Relaxed surfaces of PbAu2O4 (I41/a)

Miller indices refer to the conventional cell with roughly a = 6.2 Å, c = 10.1 Å. A slab's termination, or an adsorbate's site, needn't be the most stable one. Unless it was free, the lattice is the bulk crystal's, which may come from another functional.

A (211) slab (32 Au, 64 O and 16 Pb atoms), relaxed in r2SCAN:
112
Lattice="11.1499 0 0 2.3577 13.3235 0 0 0 25.2319" pbc="T T F"
O 2.087 0.306 7.749
O 10.746 1.656 7.752
Au 2.438 13.103 7.936
O 10.141 4.091 8.068
O 11.88 10.427 8.148
O 3.323 11.274 8.111
Au 8.994 2.452 8.218
Au 11.132 12.284 8.197
Pb 5.562 1.612 8.261
O 4.045 7.772 8.322
O 9.072 10.53 8.292
O 7.887 0.767 8.351
Pb 6.42 8.242 8.403
O 7.216 3.333 8.495
Au 5.165 11.945 8.511
Au 3.973 5.77 8.71
O 6.007 5.935 8.7
Au 9.559 5.875 8.652
Au 10.471 9.147 8.688
O 7.108 12.555 8.699
Pb 1.509 3.163 8.761
O 2.024 5.499 8.849
O 9.022 7.78 9.075
O 12.046 8.012 9.15
Pb 2.663 9.323 9.112
O 4.071 3.822 9.151
O 5.364 10.189 9.4
Au 6.988 4.679 9.946
Au 8.287 11.414 9.898
O 4.999 1.757 10.593
O 10.099 5.556 10.588
O 2.129 1.43 10.946
Pb 1.307 6.386 10.856
O 6.321 8.415 10.933
O 11.263 12.305 10.911
Au 4.383 3.614 11.131
O 0.829 3.707 11.078
Pb 2.361 12.981 11.06
Au 3.751 0.289 11.188
Au 9.966 3.638 11.174
O 3.332 8.088 11.185
O 7.979 3.522 11.25
Au 5.001 6.949 11.349
O 9.2 10.303 11.33
O 2.071 10.419 11.306
Au 5.639 10.247 11.364
Au 11.185 10.393 11.43
O 6.662 5.868 11.532
O 7.721 12.468 11.508
Pb 7.544 0.744 11.603
O 3.728 5.438 11.663
Pb 8.748 7.653 11.676
O 4.901 12.1 11.769
O 9.909 1.752 11.876
O 11.102 8.507 12.127
Au 1.746 2.621 12.495
Au 2.955 9.313 12.737
O 4.749 3.427 13.105
O 5.943 10.183 13.356
O 13.308 13.158 13.463
Pb 7.103 4.281 13.556
O 12.123 6.496 13.569
Pb 8.308 11.191 13.629
O 9.189 6.066 13.7
O 10.488 12.79 13.724
Au 4.666 1.541 13.802
O 2.631 1.515 13.926
O 6.652 1.631 13.902
Au 10.212 1.687 13.868
Au 10.85 4.985 13.883
O 1.37 3.846 14.047
O 7.872 8.412 13.981
Au 12.1 11.645 14.044
Au 5.885 8.296 14.058
Au 11.468 8.32 14.101
O 3.872 8.227 14.154
Pb 4.698 12.277 14.172
O 9.53 3.519 14.299
O 2.572 10.504 14.286
O 6.946 12.953 14.321
Pb 3.394 5.548 14.376
O 5.753 6.378 14.644
O 10.852 10.177 14.639
Au 7.564 0.52 15.333
Au 8.863 7.255 15.286
O 10.488 1.745 15.832
Pb 2.038 2.611 16.12
O 3.805 3.922 16.082
O 11.78 8.112 16.08
O 6.829 4.154 16.156
O 2.677 6.435 16.383
Au 5.38 2.787 16.543
O 9.844 5.999 16.532
Au 11.878 6.164 16.522
Pb 3.192 8.771 16.471
O 11.101 12.703 16.533
Au 6.292 6.059 16.58
O 8.636 8.601 16.737
Au 13.044 13.312 16.721
Pb 9.431 3.692 16.828
O 6.779 1.404 16.939
O 11.806 4.162 16.91
O 7.964 11.168 16.881
Au 6.857 9.483 17.014
Pb 10.289 10.322 16.971
Au 7.077 12.974 17.035
O 1.379 0.66 17.121
O 3.971 1.507 17.084
O 5.71 7.843 17.164
Au 4.621 12.154 17.296
O 5.106 10.278 17.48
O 2.614 11.628 17.483

A (211) slab (16 Au, 32 O and 8 Pb atoms), relaxed in r2SCAN with the first 26 atoms held:
56
Lattice="6.7653 0 0 -1.9429 10.9793 0 0 0 24.6059" pbc="T T F"
O 1.199 9.552 10.225
Pb 4.103 5.042 10.301
O 2.068 6.735 10.43
O 0.979 1.119 10.634
Au 0.48 3.064 10.638
O -0.019 5.008 10.643
Au -0.492 8.553 10.638
Au 2.891 8.553 10.638
O 3.714 10.371 10.847
Pb 3.623 1.085 10.976
O 4.583 7.555 11.052
O 2.326 3.363 11.364
Au 0.96 6.127 11.99
O -0.407 8.891 12.616
O 4.102 4.7 12.928
Pb 0.24 0.19 13.004
O 4.971 1.883 13.133
O 2.883 0.156 13.346
Au 2.411 3.701 13.341
Au 5.794 3.701 13.341
O 1.939 7.246 13.337
Au 1.44 9.191 13.341
O -0.148 5.519 13.55
Pb 4.582 7.212 13.679
O 0.721 2.702 13.755
O 3.286 9.49 14.067
O 0.167 3.423 7.513
O 1.088 0.669 7.732
O 2.423 7.522 7.668
Pb 1.434 9.678 7.726
Au 1.849 2.502 8.023
Au 5.259 2.517 8.029
O 3.826 9.757 8.012
Au 4.379 7.782 8.098
O 5.025 5.936 8.291
O 3.562 1.509 8.371
Pb 0.85 5.865 8.381
O 2.528 4.327 8.466
O -0.512 8.243 8.654
Au 0.007 0 9.261
O 5.355 2.798 10.03
Au 3.869 1.299 14.685
O 2.391 4.011 15.35
O -1.681 10.898 15.653
O 4.985 2.466 15.818
O -0.644 8.171 15.755
Pb 1.014 6.2 15.856
Au 3.385 9.879 16.069
Au 0.052 9.991 16.111
Au 4.228 4.272 16.225
O 2.765 0.83 16.265
Pb 0.583 2.494 16.303
Au 4.596 7.249 16.638
O -0.589 4.638 16.663
O 1.715 9.089 16.681
O 3.295 5.852 17.065

A (110) slab (24 Au, 48 O and 12 Pb atoms), relaxed in r2SCAN with the first 30 atoms held:
84
Lattice="6.7653 0 0 1.9197 13.3937 0 0 0 27.7143" pbc="T T F"
Pb 0.72 5.023 11.641
Pb 1.68 11.719 11.641
O 4.842 4.916 11.968
O 5.802 11.613 11.968
O 5.229 0.567 12.206
O 6.189 7.264 12.206
Au 3.383 0 12.749
Au 3.863 3.348 12.749
Au 4.342 6.697 12.749
Au 4.822 10.045 12.749
O 2.496 6.13 13.292
O 3.456 12.827 13.292
O 2.883 1.781 13.53
O 3.843 8.478 13.53
Pb 0.24 1.674 13.857
Pb 1.2 8.371 13.857
O 0.721 4.276 14.184
O 1.681 10.973 14.184
O 4.971 3.275 14.422
O 5.931 9.972 14.422
Au 2.411 5.023 14.965
Au 5.794 5.023 14.965
Au 3.371 11.719 14.965
Au 6.754 11.719 14.965
O 5.657 0.073 15.508
O 6.617 6.77 15.508
O 4.102 5.77 15.746
O 5.061 12.466 15.746
Pb 3.623 1.674 16.073
Pb 4.582 8.371 16.073
O 0.817 1.672 7.534
Pb 4.442 8.564 7.499
O 2.067 8.229 7.639
O 2.18 4.195 7.911
O 3.487 10.488 8.029
Au 7.183 3.421 8.343
Au 0.128 0.1 8.406
Au 1.103 6.659 8.428
Au 1.568 10.044 8.366
O 5.344 2.751 8.856
O 6.414 9.542 8.862
O 7.797 11.852 9.031
O 6.694 5.195 9.089
Pb 3.913 4.623 9.234
Pb 5.126 11.732 9.472
O 4.576 7.76 9.7
O 3.637 0.86 9.844
O 3.082 13.259 10.115
O 2.099 6.636 10.2
Au 1.959 1.656 10.55
Au 5.313 1.67 10.533
Au 6.292 8.406 10.532
Au 2.904 8.412 10.604
O 2.784 3.413 11.042
O 3.727 10.174 11.081
O 7.017 2.436 11.299
O 7.966 9.12 11.382
O 0.997 1.58 16.324
O 1.931 8.283 16.404
O 2.377 3.922 16.637
O 3.293 10.646 16.672
Au 0.515 3.349 17.108
Au 0.011 0.02 17.178
Au 0.993 6.693 17.179
Au 8.192 10.106 17.172
O 5.396 2.817 17.519
O 6.311 9.576 17.603
O 7.697 11.874 17.906
O 6.841 5.094 18.006
Pb 4.011 5.017 18.222
Pb 4.697 11.612 18.483
O 4.708 7.629 18.591
O 3.607 0.956 18.688
O 2.175 6.534 18.808
O 1.068 0.011 18.884
Au 1.915 1.777 19.328
Au 5.282 1.822 19.293
Au 6.429 8.469 19.28
Au 3.015 8.327 19.374
O 2.649 3.631 19.675
O 3.917 10 19.795
O 6.978 2.555 20.057
Pb 0.887 4.844 20.228
O 1.305 8.879 20.204

A (101) slab (8 Au, 16 O and 4 Pb atoms), relaxed in r2SCAN with the first 12 atoms held:
28
Lattice="6.267 0 0 -3.1335 5.9958 0 0 0 24.4516" pbc="T T F"
O 0.168 4 10.707
Au 0 0 10.832
Au 3.134 0 10.832
Au -1.567 2.998 10.832
O 2.965 1.995 10.957
O 3.764 4.416 11.898
O 0.168 1.017 12.553
O 0.631 5.762 12.724
Pb 1.567 3.269 12.835
Au 4.7 1.36 13.503
Pb -1.567 5.448 14.171
O -0.631 2.954 14.283
O 0.232 4.158 7.421
Pb 4.54 0.718 7.703
O 3.791 2.906 7.667
Au -1.507 4.549 8.222
Pb 1.648 2.984 8.751
O 2.558 0.234 8.903
O 2.951 5.027 9.081
O -0.686 1.546 9.756
O 2.941 1.682 14.345
O 2.645 4.329 15.119
O 0.369 0.758 16.053
Au 0.286 2.74 16.096
Au 3.182 2.683 16.19
Au 1.759 5.774 16.181
O 0.086 4.714 16.269
O 4.033 1.252 17.19

A (301) slab (24 Au, 48 O and 12 Pb atoms), relaxed in r2SCAN with the first 31 atoms held:
84
Lattice="6.267 0 0 -3.1335 15.6525 0 0 0 26.3842" pbc="T T F"
O -0.168 6.299 10.928
O 0.631 8.896 10.987
O 3.764 10.443 11.303
Au 0 4.381 11.492
Au 3.134 4.381 11.492
Au -1.567 12.207 11.492
O -0.631 13.972 11.681
O 2.503 15.519 11.997
O 0.168 2.463 12.056
Pb -1.567 8.137 12.26
O 2.965 12.854 12.268
Au 4.7 1.563 12.515
O 3.302 5.924 12.763
Pb 1.567 10.642 12.771
O 2.965 0.664 12.975
O 3.764 3.26 13.034
O 0.631 4.807 13.35
Au 1.567 6.572 13.539
Au 0 14.398 13.539
Au 3.134 14.398 13.539
O 2.503 8.336 13.727
O -0.631 9.883 14.043
O 0.168 12.48 14.102
Pb 1.567 2.502 14.306
O -0.168 7.219 14.315
Au -1.567 11.58 14.562
O 0.168 0.289 14.81
Pb 4.7 5.006 14.818
O 2.965 10.68 15.022
O -2.503 13.277 15.081
O 0.631 14.824 15.397
O -0.344 2.378 7.48
O 0.561 6.023 7.536
O 3.089 1.968 7.633
Au 1.447 7.81 7.603
O 2.638 9.325 7.633
Au 3.097 0.049 7.979
O -0.728 11.143 7.988
Au 0.104 0.53 8.123
Pb 1.421 3.912 8.107
O 0.057 13.744 8.214
O -0.329 8.434 8.273
Au -1.663 12.79 8.489
Pb 4.857 6.347 8.718
Au 4.458 2.774 8.788
O 2.893 11.831 8.849
O -2.657 14.448 9.089
Au 3.155 9.934 9.435
Au -0.045 10.031 9.454
O -0.438 4.011 9.596
O 2.49 5.493 9.982
Pb 1.578 13.467 9.995
O 3.355 8.054 10.107
O 2.972 2.897 10.169
Au 1.59 7.193 10.51
O 0.177 11.549 10.729
Pb 1.505 0.532 10.875
Au 4.678 0.944 15.515
O 5.592 2.726 15.648
Au 0.038 8.772 15.591
Au 3.18 8.764 15.58
O 2.468 4.26 16.003
O 3.411 6.848 16.215
O 2.922 1.557 16.266
Au 1.638 5.979 16.616
Pb 1.605 12.776 16.566
O 0.232 10.318 16.895
O -0.095 5.085 17.074
O 0.753 7.702 17.14
Pb -1.387 14.963 17.166
Au 0.194 3.113 17.545
Au 3.212 3.135 17.519
O 3.784 9.197 17.454
Au -1.592 11.03 17.504
O -0.681 12.783 17.464
O 2.81 14.429 17.726
O 2.862 11.567 18.096
O 0.488 1.28 18.174
Au 4.985 0.405 18.349
Pb 4.72 6.461 18.315
O 3.449 4.765 18.57
Pb 1.755 9.644 18.566
O 0.169 15.113 18.593
O 4.168 2.12 18.916
